Relaxed surfaces of Ti2ZnN (P-3m1)

Miller indices refer to the conventional cell with roughly a = 3.0 Å, c = 13.5 Å. A slab's termination, or an adsorbate's site, needn't be the most stable one. Unless it was free, the lattice is the bulk crystal's, which may come from another functional.

A (0001) slab (2 N, 4 Ti and 2 Zn atoms), relaxed in RPBE:
8
Lattice="3.0252 0 0 -1.5126 2.6199 0 0 0 26.2532" pbc="T T F"
Zn 1.513 0.873 7.374
Ti 0 1.747 9.549
N 0 0 10.707
Ti 1.513 0.873 11.881
Ti 0 1.747 14.372
N 0 0 15.547
Ti 1.513 0.873 16.704
Zn 0 1.747 18.879

A (0001) slab with H added as an adsorbate (1 H, 8 N, 16 Ti and 8 Zn atoms), relaxed in RPBE with the first 16 atoms held:
33
Lattice="6.0504 0 0 -3.0252 5.2398 0 0 0 26.2532" pbc="T T F"
Zn 1.513 0.873 6.124
Zn 4.538 0.873 6.124
Zn 0 3.493 6.124
Zn 3.025 3.493 6.124
Ti 0 1.747 8.299
Ti 3.025 1.747 8.299
Ti -1.513 4.367 8.299
Ti 1.513 4.367 8.299
N 0 0 9.457
N 3.025 0 9.457
N -1.513 2.62 9.457
N 1.513 2.62 9.457
Ti 1.513 0.873 10.631
Ti 4.538 0.873 10.631
Ti 0 3.493 10.631
Ti 3.025 3.493 10.631
Ti 0.012 1.739 13.13
Ti 3.013 1.739 13.13
Ti -1.513 4.381 13.13
Ti 1.513 4.367 13.105
N 0.01 0.006 14.303
N 3.015 0.006 14.303
N -1.513 2.62 14.276
N 1.513 2.608 14.303
Ti 4.538 0.867 15.417
Ti 0.005 3.496 15.417
Ti 3.02 3.496 15.417
Ti 1.513 0.873 15.599
H 1.513 0.873 17.631
Zn -0.182 1.851 17.634
Zn 3.207 1.851 17.634
Zn -1.513 4.157 17.634
Zn 1.513 4.367 17.571

A (0001) slab with H added as an adsorbate (1 H, 8 N, 16 Ti and 8 Zn atoms), relaxed in RPBE with the first 16 atoms held:
33
Lattice="6.0504 0 0 -3.0252 5.2398 0 0 0 26.2532" pbc="T T F"
Zn 1.513 0.873 6.124
Zn 4.538 0.873 6.124
Zn 0 3.493 6.124
Zn 3.025 3.493 6.124
Ti 0 1.747 8.299
Ti 3.025 1.747 8.299
Ti -1.513 4.367 8.299
Ti 1.513 4.367 8.299
N 0 0 9.457
N 3.025 0 9.457
N -1.513 2.62 9.457
N 1.513 2.62 9.457
Ti 1.513 0.873 10.631
Ti 4.538 0.873 10.631
Ti 0 3.493 10.631
Ti 3.025 3.493 10.631
Ti 0.443 2.014 13.115
Ti 3.481 2.01 13.104
Ti -1.06 4.617 13.115
Ti 1.953 4.621 13.113
N 3.474 0.247 14.285
N 0.445 0.257 14.269
N -1.07 2.875 14.314
N 1.951 2.885 14.285
Ti 1.966 1.135 15.366
Ti 4.985 1.111 15.431
Ti 3.455 3.762 15.431
Ti 0.427 3.74 15.498
Zn 3.639 2.101 17.573
Zn 1.905 4.593 17.61
Zn 0.483 1.9 17.655
Zn -1.138 4.708 17.655
H 1.434 0.828 18.747

A (0001) slab (8 N, 16 Ti and 8 Zn atoms), relaxed in RPBE with the first 16 atoms held:
32
Lattice="6.0504 0 0 -3.0252 5.2398 0 0 0 26.2532" pbc="T T F"
Zn 1.513 0.873 6.124
Zn 4.538 0.873 6.124
Zn 0 3.493 6.124
Zn 3.025 3.493 6.124
Ti 0 1.747 8.299
Ti 3.025 1.747 8.299
Ti -1.513 4.367 8.299
Ti 1.513 4.367 8.299
N 0 0 9.457
N 3.025 0 9.457
N -1.513 2.62 9.457
N 1.513 2.62 9.457
Ti 1.513 0.873 10.631
Ti 4.538 0.873 10.631
Ti 0 3.493 10.631
Ti 3.025 3.493 10.631
Ti 0.449 2.006 13.114
Ti 3.474 2.006 13.114
Ti -1.064 4.626 13.114
Ti 1.961 4.626 13.114
N 0.444 0.256 14.289
N 3.469 0.256 14.289
N -1.069 2.876 14.289
N 1.956 2.876 14.289
Ti 1.953 1.128 15.441
Ti 4.978 1.127 15.441
Ti 0.44 3.747 15.441
Ti 3.465 3.747 15.441
Zn 0.436 2 17.615
Zn 3.464 2 17.615
Zn -1.075 4.618 17.615
Zn 1.948 4.618 17.614
